Relaxed structures from a DFT study of one V atom on free-standing monolayer 1H-WSe2 with one W vacancy

They can include metastable forms and reference structures, such as a clean host or a free molecule. Learned potentials proposed many of the starting structures, and made any amorphous part.

A slab (Se54VW26, net moment 1 μB), relaxed in r2SCAN+rVV10:
81
Lattice="14.8463 8.5715 0 -14.8463 8.5715 0 0 0 17" pbc="T T F"
Se 1.826 16.077 6.003
Se 4.924 4.747 6.134
Se 1.643 4.788 6.136
Se -9.817 7.574 6.073
Se -6.57 7.591 6.121
Se -3.286 7.6 6.14
Se 0.001 7.614 6.149
Se 3.296 7.61 6.146
Se 6.596 7.595 6.136
Se 4.972 10.441 6.123
Se -8.272 10.464 6.111
Se -4.963 10.459 6.122
Se -1.655 10.474 6.127
Se 1.643 10.479 6.12
Se -6.622 13.316 6.133
Se -3.34 13.31 6.13
Se 3.375 13.261 6.081
Se 6.644 13.294 6.118
Se -0.024 13.389 6.137
Se 3.221 1.875 6.165
Se -4.927 4.735 6.153
Se -1.634 4.711 6.237
Se 9.894 7.605 6.177
Se 13.193 7.633 6.242
Se 8.275 10.453 6.167
Se 11.562 10.453 6.22
Se 0.013 1.753 6.411
W 1.749 14.263 7.711
W 1.582 2.953 7.831
W -6.583 5.694 7.805
W -3.332 5.724 7.834
W 0.054 5.734 7.842
W 3.294 5.706 7.821
W 6.576 5.692 7.803
W -11.463 8.459 7.751
W 8.221 8.537 7.825
W -8.223 8.552 7.774
W -4.944 8.561 7.793
W -1.65 8.576 7.809
W 1.649 8.588 7.803
W 4.955 8.553 7.805
W -9.916 11.41 7.788
W -6.624 11.403 7.787
W -3.318 11.405 7.793
W -0.007 11.445 7.78
W 3.321 11.397 7.782
W 6.603 11.406 7.802
W -4.977 14.242 7.814
W -1.752 14.315 7.818
W 4.992 14.257 7.762
W -1.699 2.81 7.928
W -4.949 2.863 7.857
W 11.512 8.564 7.885
Se -13.143 7.604 9.313
Se -9.836 7.575 9.445
Se -11.587 10.409 9.406
Se -8.27 10.451 9.45
Se 3.337 13.312 9.427
Se 0.026 13.403 9.395
Se 4.939 4.726 9.472
Se -4.968 4.775 9.508
Se 1.67 4.797 9.54
Se -1.65 4.854 9.495
Se -6.593 7.613 9.456
Se -3.307 7.65 9.481
Se 3.298 7.629 9.471
Se 6.575 7.585 9.485
Se 9.839 7.559 9.499
Se 0.011 7.663 9.484
Se -4.971 10.463 9.457
Se -1.645 10.498 9.46
Se 1.644 10.504 9.454
Se 4.949 10.459 9.466
Se 8.213 10.453 9.487
Se -6.632 13.292 9.467
Se -3.342 13.283 9.486
Se 6.604 13.314 9.459
Se -1.707 16.135 9.513
Se 0.002 1.854 9.581
Se 11.437 10.416 9.594
V -1.631 2.921 10.997

A slab (Se54VW26, net moment 1 μB), relaxed in r2SCAN+rVV10:
81
Lattice="14.8463 8.5715 0 -14.8463 8.5715 0 0 0 17" pbc="T T F"
V 14.816 8.563 6.358
Se -1.961 15.966 7.04
Se 0.02 2.241 7.06
Se 1.915 16.015 7.052
Se 1.687 4.862 7.244
Se -9.809 7.577 7.247
Se 9.782 7.568 7.249
Se -11.515 10.475 7.228
Se -3.39 13.213 7.237
Se 3.361 13.244 7.247
Se 0 13.269 7.221
Se -4.945 4.736 7.294
Se -1.68 4.849 7.256
Se 4.951 4.758 7.284
Se -6.578 7.581 7.297
Se -3.311 7.618 7.3
Se 0 7.639 7.286
Se 3.31 7.633 7.293
Se 6.57 7.596 7.299
Se -8.238 10.444 7.284
Se -4.976 10.424 7.292
Se -1.665 10.44 7.283
Se 1.663 10.448 7.283
Se 4.972 10.444 7.297
Se 11.574 10.441 7.282
Se 8.252 10.452 7.292
Se -6.638 13.288 7.284
Se 6.628 13.294 7.291
W -1.626 2.943 8.904
W 1.705 2.939 8.87
W 0.002 5.731 8.933
W -11.481 8.549 8.87
W 11.463 8.471 8.894
W -9.897 11.408 8.932
W -0.003 11.405 8.929
W 9.914 11.394 8.949
W -4.983 14.242 8.927
W -1.713 14.164 8.857
W 1.68 14.207 8.866
W 4.963 14.255 8.928
W -6.585 5.683 8.967
W -3.312 5.717 8.962
W 3.312 5.734 8.955
W 6.585 5.689 8.962
W -8.226 8.539 8.954
W -4.957 8.545 8.975
W 8.218 8.547 8.959
W -1.654 8.561 8.963
W 1.655 8.565 8.962
W 4.947 8.558 8.975
W -6.61 11.392 8.961
W -3.329 11.373 8.953
W 3.318 11.393 8.953
W 6.613 11.399 8.967
Se -1.606 16.169 10.317
Se 0.024 1.867 10.355
Se 1.571 16.215 10.353
Se -11.578 10.438 10.549
Se -0.005 13.348 10.543
Se -4.935 4.718 10.629
Se 4.939 4.729 10.62
Se -1.644 4.777 10.61
Se 1.655 4.767 10.599
Se -9.91 7.596 10.589
Se -6.602 7.584 10.64
Se -3.299 7.608 10.64
Se 0.002 7.612 10.623
Se 3.296 7.616 10.642
Se 6.588 7.59 10.639
Se 9.869 7.572 10.605
Se -8.267 10.447 10.618
Se -4.966 10.447 10.64
Se 11.621 10.408 10.553
Se -1.647 10.469 10.619
Se 1.643 10.475 10.618
Se 4.957 10.464 10.64
Se 8.271 10.45 10.629
Se -6.609 13.301 10.62
Se -3.318 13.296 10.591
Se 3.291 13.324 10.587
Se 6.596 13.312 10.621

A slab (Se54VW26, net moment 3 μB), relaxed in r2SCAN+rVV10:
81
Lattice="14.8463 8.5715 0 -14.8463 8.5715 0 0 0 17" pbc="T T F"
Se 3.301 1.905 6.829
Se -8.248 4.762 6.836
Se -4.949 4.764 6.833
Se -1.648 4.755 6.835
Se 1.646 4.755 6.835
Se 4.947 4.764 6.833
Se 8.246 4.762 6.836
Se -9.898 7.619 6.832
Se -6.597 7.618 6.832
Se -3.3 7.617 6.833
Se -0.001 7.62 6.835
Se 3.298 7.617 6.832
Se 6.595 7.618 6.832
Se 9.896 7.619 6.832
Se -8.25 10.474 6.836
Se -4.949 10.476 6.837
Se -1.649 10.477 6.834
Se 1.647 10.477 6.834
Se 4.947 10.476 6.837
Se 8.249 10.474 6.836
Se 11.543 10.477 6.83
Se -3.312 13.33 6.82
Se -0.001 13.347 6.845
Se 3.31 13.33 6.82
Se -0.001 1.871 6.853
Se -13.226 7.635 6.873
Se 13.223 7.635 6.873
V -0.002 0.035 8.5
W -1.655 2.847 8.5
W 1.653 2.847 8.5
W -4.947 2.861 8.501
W 4.945 2.861 8.5
W -6.597 5.716 8.5
W -3.299 5.714 8.5
W -0.001 5.716 8.5
W 3.297 5.714 8.5
W 6.595 5.715 8.5
W -11.537 8.582 8.5
W -8.245 8.565 8.5
W -4.948 8.569 8.5
W -1.654 8.571 8.5
W 1.652 8.571 8.5
W 4.946 8.569 8.5
W 8.243 8.565 8.501
W 11.534 8.582 8.5
W -6.601 11.427 8.5
W -3.296 11.434 8.5
W -0.001 11.431 8.5
W 3.294 11.434 8.5
W 6.599 11.427 8.5
W -4.946 14.285 8.5
W -1.688 14.27 8.5
W 1.686 14.27 8.5
W 4.943 14.285 8.5
Se -0.001 1.871 10.147
Se -13.226 7.635 10.126
Se 13.224 7.635 10.127
Se -3.303 1.905 10.171
Se 3.301 1.905 10.17
Se -8.248 4.762 10.164
Se -4.949 4.764 10.167
Se -1.647 4.755 10.165
Se 1.646 4.755 10.164
Se 4.946 4.764 10.167
Se 8.246 4.762 10.165
Se -9.899 7.619 10.168
Se -6.597 7.618 10.168
Se -3.3 7.617 10.167
Se -0.001 7.62 10.165
Se 3.297 7.617 10.168
Se 6.594 7.618 10.168
Se 9.896 7.619 10.169
Se -8.251 10.474 10.164
Se -4.948 10.476 10.164
Se -1.649 10.477 10.166
Se 1.647 10.477 10.166
Se 4.946 10.476 10.164
Se 8.248 10.474 10.165
Se -3.312 13.33 10.18
Se -0.001 13.347 10.155
Se 3.31 13.33 10.18

A slab (Se54VW26, net moment 3 μB), relaxed in r2SCAN+rVV10:
81
Lattice="14.8463 8.5715 0 -14.8463 8.5715 0 0 0 17" pbc="T T F"
Se -4.935 4.75 6.378
Se 1.642 4.749 6.41
Se 4.932 4.747 6.379
Se -8.236 4.759 6.377
Se -1.644 4.752 6.407
Se 8.231 4.757 6.374
Se -9.876 7.612 6.406
Se -6.586 7.608 6.357
Se -3.287 7.624 6.356
Se 0 7.618 6.375
Se 3.285 7.623 6.357
Se 6.582 7.608 6.355
Se 9.868 7.611 6.397
Se -8.264 10.472 6.378
Se -4.96 10.472 6.357
Se -1.639 10.5 6.367
Se 1.64 10.5 6.368
Se 4.958 10.473 6.358
Se 8.26 10.474 6.376
Se 11.574 10.459 6.446
Se -3.336 13.321 6.386
Se 3.333 13.323 6.392
Se 0.002 13.422 6.443
Se -11.577 10.455 6.454
Se -0.003 1.81 6.644
Se 13.194 7.649 6.637
Se -13.22 7.659 6.678
W -6.582 5.713 8.036
W -3.302 5.739 8.043
W 3.3 5.738 8.044
W 6.58 5.712 8.035
W -8.205 8.563 8.045
W -4.942 8.567 8.022
W -1.65 8.589 8.029
W 1.648 8.589 8.03
W 4.94 8.567 8.022
W 8.204 8.563 8.041
W -6.608 11.42 8.034
W -3.316 11.406 8.034
W 3.314 11.405 8.038
W 6.606 11.42 8.035
W 0 11.451 8.047
W -4.953 2.858 8.064
W -1.684 2.914 8.125
W 1.683 2.911 8.13
W 4.951 2.857 8.068
W -9.863 5.697 8.07
W -0.001 5.732 8.068
W 9.862 5.697 8.063
W -11.431 8.569 8.14
W 11.428 8.569 8.124
W -1.757 14.254 8.091
W 1.758 14.255 8.102
Se -8.209 4.74 9.714
Se 8.21 4.742 9.71
Se -4.946 4.777 9.713
Se -1.677 4.849 9.748
Se 1.675 4.849 9.749
Se 4.946 4.778 9.714
Se -6.56 7.612 9.705
Se -3.296 7.646 9.699
Se 3.295 7.645 9.7
Se 6.56 7.611 9.704
Se -0.001 7.655 9.706
Se -8.23 10.471 9.715
Se -4.962 10.456 9.697
Se -1.649 10.483 9.702
Se 1.647 10.482 9.705
Se 4.962 10.454 9.698
Se 8.23 10.47 9.712
Se -3.38 13.254 9.74
Se 3.38 13.25 9.747
Se -0.004 13.365 9.713
Se 3.335 1.927 9.776
Se -9.769 7.591 9.76
Se 9.772 7.591 9.752
Se 11.511 10.494 9.767
Se -0.002 2.209 9.944
Se 12.878 7.46 9.932
Se -12.869 7.454 9.957
V 0.001 17.11 10.645

A slab (Se54VW26, net moment 3 μB), relaxed in r2SCAN+rVV10:
81
Lattice="14.8463 8.5715 0 -14.8463 8.5715 0 0 0 17" pbc="T T F"
V -0.029 0.015 6.36
Se 0.02 2.269 7.049
Se -12.93 7.464 7.046
Se -1.958 15.989 7.046
Se 3.334 1.926 7.221
Se 1.688 4.887 7.239
Se -9.807 7.598 7.244
Se -3.389 13.236 7.239
Se -0.001 13.291 7.221
Se 3.362 13.265 7.245
Se -3.272 1.889 7.281
Se -8.217 4.743 7.289
Se 8.21 4.738 7.284
Se -4.945 4.757 7.292
Se 4.952 4.78 7.282
Se -1.681 4.873 7.251
Se -6.577 7.602 7.295
Se -3.312 7.641 7.298
Se 6.572 7.618 7.298
Se 9.784 7.589 7.251
Se 0 7.662 7.284
Se 3.311 7.656 7.291
Se -4.975 10.446 7.291
Se -8.236 10.466 7.281
Se -1.665 10.463 7.282
Se 1.663 10.47 7.282
Se 4.973 10.465 7.295
Se 8.253 10.474 7.291
W -4.93 2.845 8.948
W 4.95 2.859 8.928
W -1.624 2.967 8.898
W 1.705 2.961 8.861
W -9.882 5.705 8.926
W 0.002 5.753 8.929
W 11.463 8.492 8.897
W -11.482 8.572 8.864
W -0.002 11.426 8.928
W -1.712 14.185 8.86
W 1.68 14.228 8.864
W -4.983 14.264 8.928
W -6.584 5.704 8.965
W -3.312 5.74 8.959
W 6.585 5.711 8.961
W 3.312 5.756 8.952
W -8.226 8.56 8.951
W -4.957 8.567 8.974
W -1.654 8.583 8.962
W 1.656 8.587 8.96
W 4.947 8.58 8.974
W 8.218 8.569 8.959
W -6.61 11.414 8.96
W -3.329 11.394 8.953
W 3.319 11.415 8.951
W 6.613 11.42 8.965
Se 0.025 1.881 10.337
Se -13.278 7.666 10.346
Se -1.613 16.185 10.329
Se 3.267 1.888 10.543
Se -0.003 13.369 10.543
Se -3.223 1.86 10.551
Se -4.935 4.741 10.627
Se -8.251 4.763 10.619
Se -1.643 4.798 10.606
Se 1.655 4.787 10.593
Se 4.938 4.75 10.618
Se -9.912 7.618 10.585
Se -6.602 7.605 10.639
Se -3.299 7.63 10.639
Se 0.003 7.633 10.62
Se 3.296 7.637 10.64
Se 6.588 7.612 10.638
Se 9.868 7.594 10.606
Se -8.269 10.469 10.616
Se -4.967 10.469 10.64
Se -1.646 10.49 10.618
Se 1.644 10.497 10.616
Se 4.958 10.485 10.639
Se 8.272 10.473 10.628
Se -6.61 13.323 10.62
Se -3.318 13.316 10.593
Se 3.292 13.346 10.585
